Relaxed structures from a DFT study of the etch step (*Ge)2(*GeH)GeH + HF(g) + H2O(g) → (*Ge)2GeHF + *GeH2 + H2O(g) (HF breaking the Ge-Ge dimer bond, with H2O as the proton's relay) on Ge(100)-(2×1), with one H on each dimer atom

They can include metastable forms, forms that only their symmetry keeps from distorting, and reference structures, such as a clean host or a free molecule. Many lattices were held, and may come from another functional. Learned potentials proposed many of the starting structures, and made any amorphous part.

A slab (1 F, 56 Ge, 27 H and 1 O atoms), relaxed in r2SCAN+rVV10 with the first 32 atoms held:
85
Lattice="11.3135 0 0 0 11.3135 0 0 0 25" pbc="T T F"
H 3.677 0.849 6.007
H 9.331 0.846 6
H 4.808 1.98 6.007
H 10.467 1.982 6
H 0.846 3.674 6
H 6.505 3.677 6.007
H 1.982 4.811 6
H 7.637 4.808 6.007
H 3.674 6.503 6
H 9.334 6.505 6.007
H 4.811 7.639 6
H 10.465 7.637 6.007
H 0.849 9.334 6.007
H 6.503 9.331 6
H 1.98 10.465 6.007
H 7.639 10.467 6
Ge 2.828 0 6.937
Ge 8.485 0 6.937
Ge 0 2.828 6.937
Ge 5.657 2.828 6.937
Ge 2.828 5.657 6.937
Ge 8.485 5.657 6.937
Ge 0 8.485 6.937
Ge 5.657 8.485 6.937
Ge 1.414 1.414 8.352
Ge 7.071 1.414 8.352
Ge 4.243 4.243 8.352
Ge 9.899 4.243 8.352
Ge 1.414 7.071 8.352
Ge 7.071 7.071 8.352
Ge 4.243 9.899 8.352
Ge 9.899 9.899 8.352
Ge 11.298 0.017 9.763
Ge 8.515 2.8 9.762
Ge 2.804 2.852 9.762
Ge 0.024 5.633 9.762
Ge 5.64 5.674 9.762
Ge 2.856 8.458 9.764
Ge 8.463 8.506 9.763
Ge 5.681 11.288 9.762
Ge 4.242 1.411 11.088
Ge 7.082 4.241 11.09
Ge 9.902 7.07 11.094
Ge 1.419 9.893 11.096
Ge 9.909 1.41 11.263
Ge 1.415 4.242 11.265
Ge 4.25 7.067 11.263
Ge 7.073 9.898 11.264
Ge 5.663 2.823 12.448
Ge 8.493 5.653 12.463
Ge 0.004 8.48 12.464
Ge 2.836 11.308 12.463
Ge 0.001 2.829 12.732
Ge 2.831 5.657 12.725
Ge 5.667 8.476 12.73
Ge 8.495 11.308 12.724
Ge 1.491 1.322 14.023
Ge 7.008 1.504 14.008
Ge 4.343 4.167 14.005
Ge 9.821 4.322 14.03
Ge 7.161 6.981 14.027
Ge 1.334 7.147 14.027
Ge 9.981 9.808 14.026
Ge 4.162 9.964 14.025
Ge 5.14 0.528 15.258
Ge 3.37 2.299 15.253
Ge 7.962 3.354 15.295
Ge 6.194 5.12 15.291
Ge 10.788 6.181 15.298
Ge 9.018 7.948 15.296
Ge 2.297 9.009 15.294
Ge 0.528 10.776 15.293
H 5.515 0.169 16.725
H 3.007 2.68 16.719
H 8.354 2.938 16.72
H 5.771 5.518 16.712
H 11.172 5.801 16.745
H 8.634 8.336 16.742
H 2.683 8.63 16.742
H 0.148 11.165 16.74
H 5.869 1.941 17.927
H 4.762 3.002 17.909
O 5.615 2.791 18.308
H 6.753 3.961 18.52
F 7.415 4.631 18.631

A slab (1 F, 56 Ge, 27 H and 1 O atoms), relaxed in r2SCAN+rVV10 with the first 32 atoms held:
85
Lattice="11.3135 0 0 0 11.3135 0 0 0 25" pbc="T T F"
H 3.677 0.849 6.007
H 9.331 0.846 6
H 4.808 1.98 6.007
H 10.467 1.982 6
H 0.846 3.674 6
H 6.505 3.677 6.007
H 1.982 4.811 6
H 7.637 4.808 6.007
H 3.674 6.503 6
H 9.334 6.505 6.007
H 4.811 7.639 6
H 10.465 7.637 6.007
H 0.849 9.334 6.007
H 6.503 9.331 6
H 1.98 10.465 6.007
H 7.639 10.467 6
Ge 2.828 0 6.937
Ge 8.485 0 6.937
Ge 0 2.828 6.937
Ge 5.657 2.828 6.937
Ge 2.828 5.657 6.937
Ge 8.485 5.657 6.937
Ge 0 8.485 6.937
Ge 5.657 8.485 6.937
Ge 1.414 1.414 8.352
Ge 7.071 1.414 8.352
Ge 4.243 4.243 8.352
Ge 9.899 4.243 8.352
Ge 1.414 7.071 8.352
Ge 7.071 7.071 8.352
Ge 4.243 9.899 8.352
Ge 9.899 9.899 8.352
Ge 5.67 0.002 9.762
Ge 11.288 0.022 9.761
Ge 2.831 2.843 9.765
Ge 8.513 2.797 9.766
Ge 0.004 5.643 9.763
Ge 5.631 5.679 9.763
Ge 2.851 8.46 9.761
Ge 8.468 8.491 9.765
Ge 4.274 1.443 11.146
Ge 7.065 4.234 11.09
Ge 9.872 7.045 11.138
Ge 1.414 9.899 11.086
Ge 1.416 4.239 11.212
Ge 7.075 9.913 11.213
Ge 9.901 1.409 11.273
Ge 4.241 7.069 11.264
Ge 2.828 0.004 12.454
Ge 5.707 2.865 12.55
Ge 8.448 5.601 12.517
Ge 11.307 8.486 12.457
Ge 0.035 2.841 12.687
Ge 2.794 5.643 12.695
Ge 5.662 8.532 12.674
Ge 8.461 11.293 12.712
Ge 1.496 1.339 14.006
Ge 4.252 4.153 14.045
Ge 9.863 4.284 14.018
Ge 7.152 7.063 13.991
Ge 1.328 7.152 14.01
Ge 9.973 9.817 14.015
Ge 4.168 9.993 14.006
Ge 7.017 1.459 14.075
Ge 5.123 0.513 15.325
Ge 3.341 2.266 15.327
Ge 5.475 5.865 15.288
Ge 10.787 6.177 15.278
Ge 9.025 7.954 15.295
Ge 2.3 9.021 15.259
Ge 0.528 10.786 15.263
Ge 8.597 2.745 15.414
H 4.464 6.87 15.886
H 9.619 1.73 15.959
H 7.985 3.476 16.601
H 2.882 2.651 16.749
H 11.167 5.808 16.731
H 8.631 8.331 16.74
H 2.674 8.646 16.712
H 0.158 11.162 16.717
H 5.466 0.046 16.752
F 6.229 5.241 16.788
H 5.888 3.622 17.447
O 5.694 2.681 17.589
H 5.056 2.662 18.308

A slab (1 F, 56 Ge, 27 H and 1 O atoms), relaxed in r2SCAN+rVV10 with the first 32 atoms held:
85
Lattice="11.3135 0 0 0 11.3135 0 0 0 25" pbc="T T F"
H 3.677 0.849 6.007
H 9.331 0.846 6
H 4.808 1.98 6.007
H 10.467 1.982 6
H 0.846 3.674 6
H 6.505 3.677 6.007
H 1.982 4.811 6
H 7.637 4.808 6.007
H 3.674 6.503 6
H 9.334 6.505 6.007
H 4.811 7.639 6
H 10.465 7.637 6.007
H 0.849 9.334 6.007
H 6.503 9.331 6
H 1.98 10.465 6.007
H 7.639 10.467 6
Ge 2.828 0 6.937
Ge 8.485 0 6.937
Ge 0 2.828 6.937
Ge 5.657 2.828 6.937
Ge 2.828 5.657 6.937
Ge 8.485 5.657 6.937
Ge 0 8.485 6.937
Ge 5.657 8.485 6.937
Ge 1.414 1.414 8.352
Ge 7.071 1.414 8.352
Ge 4.243 4.243 8.352
Ge 9.899 4.243 8.352
Ge 1.414 7.071 8.352
Ge 7.071 7.071 8.352
Ge 4.243 9.899 8.352
Ge 9.899 9.899 8.352
Ge 11.292 0.019 9.761
Ge 8.51 2.803 9.763
Ge 2.806 2.851 9.763
Ge 0.022 5.635 9.762
Ge 5.638 5.673 9.763
Ge 2.856 8.458 9.76
Ge 8.461 8.511 9.762
Ge 5.679 11.292 9.763
Ge 4.249 1.42 11.095
Ge 7.072 4.235 11.097
Ge 9.899 7.072 11.09
Ge 1.419 9.897 11.086
Ge 9.899 1.407 11.264
Ge 1.414 4.241 11.263
Ge 4.243 7.062 11.262
Ge 7.07 9.9 11.265
Ge 5.667 2.82 12.475
Ge 8.489 5.654 12.456
Ge 0.008 8.482 12.455
Ge 2.833 11.311 12.45
Ge 8.478 0.005 12.736
Ge 11.312 2.826 12.724
Ge 2.834 5.647 12.731
Ge 5.655 8.48 12.721
Ge 1.511 1.34 14.013
Ge 4.331 4.153 14.032
Ge 9.81 4.314 14.018
Ge 7.144 6.976 14.016
Ge 1.338 7.147 14.019
Ge 9.984 9.818 14.009
Ge 4.166 9.983 14.01
Ge 6.992 1.49 14.052
Ge 5.126 0.513 15.3
Ge 3.368 2.288 15.297
Ge 7.961 3.356 15.302
Ge 6.194 5.117 15.296
Ge 10.792 6.171 15.28
Ge 9.024 7.938 15.256
Ge 2.314 9.007 15.278
Ge 0.549 10.777 15.257
H 5.469 0.093 16.742
H 2.967 2.668 16.74
H 8.377 3.017 16.74
H 5.814 5.514 16.733
H 11.159 5.808 16.737
H 8.641 8.329 16.716
H 2.685 8.642 16.734
H 0.161 11.163 16.717
O 8.508 11.295 16.912
H 9.464 0.109 16.987
H 8.38 10.338 16.981
H 7.553 0.928 17.849
F 6.98 1.499 18.346

A slab (1 F, 56 Ge, 27 H and 1 O atoms), relaxed in r2SCAN+rVV10 with the first 32 atoms held:
85
Lattice="11.3135 0 0 0 11.3135 0 0 0 25" pbc="T T F"
H 3.677 0.849 6.007
H 9.331 0.846 6
H 4.808 1.98 6.007
H 10.467 1.982 6
H 0.846 3.674 6
H 6.505 3.677 6.007
H 1.982 4.811 6
H 7.637 4.808 6.007
H 3.674 6.503 6
H 9.334 6.505 6.007
H 4.811 7.639 6
H 10.465 7.637 6.007
H 0.849 9.334 6.007
H 6.503 9.331 6
H 1.98 10.465 6.007
H 7.639 10.467 6
Ge 2.828 0 6.937
Ge 8.485 0 6.937
Ge 0 2.828 6.937
Ge 5.657 2.828 6.937
Ge 2.828 5.657 6.937
Ge 8.485 5.657 6.937
Ge 0 8.485 6.937
Ge 5.657 8.485 6.937
Ge 1.414 1.414 8.352
Ge 7.071 1.414 8.352
Ge 4.243 4.243 8.352
Ge 9.899 4.243 8.352
Ge 1.414 7.071 8.352
Ge 7.071 7.071 8.352
Ge 4.243 9.899 8.352
Ge 9.899 9.899 8.352
Ge 11.291 0.02 9.761
Ge 8.506 2.806 9.764
Ge 2.806 2.854 9.765
Ge 0.022 5.638 9.763
Ge 5.634 5.676 9.765
Ge 2.853 8.458 9.762
Ge 8.459 8.513 9.761
Ge 5.676 11.296 9.763
Ge 4.244 1.42 11.099
Ge 7.068 4.238 11.101
Ge 9.897 7.076 11.088
Ge 1.415 9.897 11.087
Ge 9.899 1.414 11.261
Ge 1.419 4.248 11.264
Ge 4.244 7.066 11.266
Ge 7.066 9.905 11.262
Ge 2.824 0.001 12.452
Ge 5.653 2.831 12.483
Ge 8.485 5.663 12.454
Ge -0.001 8.487 12.457
Ge 8.48 0.006 12.729
Ge 0.006 2.828 12.717
Ge 2.835 5.654 12.741
Ge 5.658 8.484 12.722
Ge 1.504 1.342 14.016
Ge 6.989 1.495 14.047
Ge 9.825 4.327 14.004
Ge 7.147 6.985 14.018
Ge 1.331 7.155 14.022
Ge 9.978 9.821 14.015
Ge 4.155 9.977 14.006
Ge 4.326 4.161 14.057
Ge 5.101 0.525 15.28
Ge 3.343 2.3 15.317
Ge 7.966 3.379 15.277
Ge 6.193 5.134 15.308
Ge 10.78 6.187 15.279
Ge 9.011 7.957 15.275
Ge 2.294 9.02 15.28
Ge 0.528 10.792 15.271
H 5.462 0.056 16.716
H 8.422 3.021 16.71
H 5.842 5.552 16.742
H 11.156 5.802 16.729
H 8.633 8.341 16.727
H 2.68 8.648 16.731
H 0.146 11.172 16.723
H 2.919 2.652 16.755
F 5.572 2.904 17.529
H 6.182 2.301 17.964
H 6.976 0.418 18.11
H 8.077 1.483 18.188
O 7.211 1.248 18.544

A slab (1 F, 56 Ge, 27 H and 1 O atoms), relaxed in r2SCAN+rVV10 with the first 32 atoms held:
85
Lattice="11.3135 0 0 0 11.3135 0 0 0 25" pbc="T T F"
H 3.677 0.849 6.007
H 9.331 0.846 6
H 4.808 1.98 6.007
H 10.467 1.982 6
H 0.846 3.674 6
H 6.505 3.677 6.007
H 1.982 4.811 6
H 7.637 4.808 6.007
H 3.674 6.503 6
H 9.334 6.505 6.007
H 4.811 7.639 6
H 10.465 7.637 6.007
H 0.849 9.334 6.007
H 6.503 9.331 6
H 1.98 10.465 6.007
H 7.639 10.467 6
Ge 2.828 0 6.937
Ge 8.485 0 6.937
Ge 0 2.828 6.937
Ge 5.657 2.828 6.937
Ge 2.828 5.657 6.937
Ge 8.485 5.657 6.937
Ge 0 8.485 6.937
Ge 5.657 8.485 6.937
Ge 1.414 1.414 8.352
Ge 7.071 1.414 8.352
Ge 4.243 4.243 8.352
Ge 9.899 4.243 8.352
Ge 1.414 7.071 8.352
Ge 7.071 7.071 8.352
Ge 4.243 9.899 8.352
Ge 9.899 9.899 8.352
Ge 11.292 0.019 9.761
Ge 8.508 2.803 9.763
Ge 2.804 2.855 9.763
Ge 0.021 5.636 9.763
Ge 5.638 5.674 9.763
Ge 2.856 8.456 9.761
Ge 8.46 8.51 9.763
Ge 5.678 11.294 9.763
Ge 4.244 1.421 11.094
Ge 7.072 4.238 11.097
Ge 9.893 7.068 11.093
Ge 1.414 9.892 11.087
Ge 9.899 1.41 11.261
Ge 1.412 4.243 11.266
Ge 4.246 7.064 11.264
Ge 7.068 9.901 11.265
Ge 2.825 11.311 12.447
Ge 5.658 2.829 12.474
Ge 8.483 5.654 12.463
Ge 0 8.481 12.457
Ge 8.485 0 12.731
Ge 11.308 2.827 12.723
Ge 2.834 5.65 12.733
Ge 5.661 8.477 12.725
Ge 1.491 1.327 14.008
Ge 7.001 1.503 14.038
Ge 4.331 4.163 14.044
Ge 9.805 4.31 14.021
Ge 7.143 6.973 14.027
Ge 1.333 7.146 14.018
Ge 9.975 9.807 14.02
Ge 4.16 9.978 14.003
Ge 5.125 0.521 15.27
Ge 3.35 2.288 15.277
Ge 7.956 3.36 15.314
Ge 6.19 5.122 15.316
Ge 10.783 6.174 15.274
Ge 9.012 7.942 15.282
Ge 2.3 9.015 15.271
Ge 0.527 10.778 15.273
H 5.501 0.082 16.711
H 2.916 2.66 16.718
H 8.38 2.982 16.74
H 5.816 5.547 16.743
H 11.167 5.797 16.725
H 8.641 8.328 16.733
H 2.689 8.646 16.726
H 0.16 11.165 16.728
F 5.697 2.89 17.625
H 5.146 2.319 18.163
H 4.346 0.446 18.563
H 3.285 1.532 18.749
O 4.197 1.309 18.969

A slab (1 F, 56 Ge and 25 H atoms), relaxed in r2SCAN+rVV10 with the first 32 atoms held:
82
Lattice="11.3135 0 0 0 11.3135 0 0 0 25" pbc="T T F"
H 3.677 0.848 6.007
H 9.331 0.846 6
H 4.808 1.98 6.007
H 10.467 1.982 6
H 0.846 3.674 6
H 6.505 3.677 6.007
H 1.982 4.811 6
H 7.637 4.808 6.007
H 3.674 6.503 6
H 9.334 6.505 6.007
H 4.811 7.639 6
H 10.465 7.637 6.007
H 0.848 9.334 6.007
H 6.503 9.331 6
H 1.98 10.465 6.007
H 7.639 10.467 6
Ge 2.828 0 6.937
Ge 8.485 0 6.937
Ge 0 2.828 6.937
Ge 5.657 2.828 6.937
Ge 2.828 5.657 6.937
Ge 8.485 5.657 6.937
Ge 0 8.485 6.937
Ge 5.657 8.485 6.937
Ge 1.414 1.414 8.352
Ge 7.071 1.414 8.352
Ge 4.243 4.243 8.352
Ge 9.899 4.243 8.352
Ge 1.414 7.071 8.352
Ge 7.071 7.071 8.352
Ge 4.243 9.899 8.352
Ge 9.899 9.899 8.352
Ge 11.288 0.024 9.761
Ge 2.829 2.843 9.765
Ge 8.514 2.8 9.764
Ge 0.001 5.643 9.763
Ge 5.63 5.684 9.762
Ge 2.852 8.462 9.761
Ge 8.47 8.485 9.766
Ge 5.672 11.311 9.762
Ge 4.274 1.441 11.142
Ge 7.069 4.241 11.084
Ge 9.869 7.039 11.145
Ge 1.412 9.899 11.086
Ge 1.411 4.24 11.211
Ge 7.072 9.901 11.212
Ge 9.9 1.409 11.271
Ge 4.24 7.073 11.265
Ge 2.83 0.003 12.456
Ge 5.708 2.872 12.532
Ge 8.436 5.604 12.532
Ge 11.307 8.483 12.457
Ge 0.028 2.847 12.693
Ge 2.788 5.647 12.687
Ge 5.665 8.524 12.688
Ge 8.464 11.282 12.696
Ge 1.496 1.339 14.007
Ge 7.028 1.46 14.039
Ge 4.258 4.174 14.018
Ge 9.853 4.285 14.036
Ge 7.134 7.051 14.02
Ge 1.326 7.15 14.011
Ge 9.971 9.815 14.011
Ge 4.162 9.987 14.012
Ge 5.13 0.53 15.286
Ge 3.35 2.29 15.296
Ge 5.505 5.803 15.34
Ge 10.784 6.181 15.285
Ge 9.02 7.957 15.297
Ge 2.295 9.016 15.268
Ge 0.526 10.787 15.263
Ge 8.62 2.694 15.409
H 9.664 1.651 15.852
H 4.536 6.773 16.053
H 5.493 0.143 16.737
H 2.963 2.67 16.743
H 8.002 3.312 16.658
F 6.31 4.997 16.689
H 11.172 5.815 16.735
H 8.64 8.344 16.744
H 2.673 8.638 16.718
H 0.154 11.161 16.716

A slab (1 F, 56 Ge and 25 H atoms), relaxed in r2SCAN+rVV10 with the first 32 atoms held:
82
Lattice="11.3135 0 0 0 11.3135 0 0 0 25" pbc="T T F"
H 3.677 0.849 6.007
H 9.331 0.846 6
H 4.808 1.98 6.007
H 10.467 1.982 6
H 0.846 3.674 6
H 6.505 3.677 6.007
H 1.982 4.811 6
H 7.637 4.808 6.007
H 3.674 6.503 6
H 9.334 6.505 6.007
H 4.811 7.639 6
H 10.465 7.637 6.007
H 0.849 9.334 6.007
H 6.503 9.331 6
H 1.98 10.465 6.007
H 7.639 10.467 6
Ge 2.828 0 6.937
Ge 8.485 0 6.937
Ge 0 2.828 6.937
Ge 5.657 2.828 6.937
Ge 2.828 5.657 6.937
Ge 8.485 5.657 6.937
Ge 0 8.485 6.937
Ge 5.657 8.485 6.937
Ge 1.414 1.414 8.352
Ge 7.071 1.414 8.352
Ge 4.243 4.243 8.352
Ge 9.899 4.243 8.352
Ge 1.414 7.071 8.352
Ge 7.071 7.071 8.352
Ge 4.243 9.899 8.352
Ge 9.899 9.899 8.352
Ge 11.292 0.021 9.761
Ge 2.828 2.844 9.764
Ge 8.515 2.798 9.765
Ge 0.002 5.642 9.762
Ge 5.63 5.684 9.763
Ge 2.853 8.461 9.762
Ge 8.471 8.486 9.765
Ge 5.67 11.312 9.762
Ge 4.272 1.443 11.143
Ge 7.072 4.243 11.085
Ge 9.872 7.04 11.142
Ge 1.415 9.898 11.09
Ge 1.412 4.24 11.212
Ge 7.073 9.901 11.211
Ge 9.906 1.408 11.27
Ge 4.242 7.074 11.266
Ge 2.832 0.004 12.459
Ge 5.71 2.871 12.53
Ge 8.445 5.603 12.53
Ge 11.311 8.479 12.459
Ge 0.033 2.842 12.695
Ge 2.794 5.644 12.69
Ge 5.671 8.52 12.689
Ge 8.471 11.279 12.694
Ge 1.499 1.337 14.015
Ge 7.029 1.454 14.03
Ge 4.266 4.17 14.024
Ge 9.856 4.281 14.035
Ge 7.143 7.045 14.022
Ge 1.329 7.145 14.014
Ge 9.977 9.811 14.013
Ge 4.167 9.983 14.011
Ge 5.137 0.524 15.286
Ge 3.358 2.286 15.302
Ge 5.494 5.819 15.341
Ge 10.788 6.174 15.289
Ge 9.027 7.953 15.3
Ge 2.301 9.013 15.269
Ge 0.53 10.783 15.268
Ge 8.587 2.718 15.409
H 9.611 1.693 15.931
H 4.502 6.812 15.987
H 7.919 3.383 16.608
H 5.508 0.138 16.736
H 2.977 2.67 16.749
F 6.253 5.069 16.749
H 11.175 5.81 16.741
H 8.642 8.341 16.746
H 2.677 8.638 16.72
H 0.153 11.157 16.721
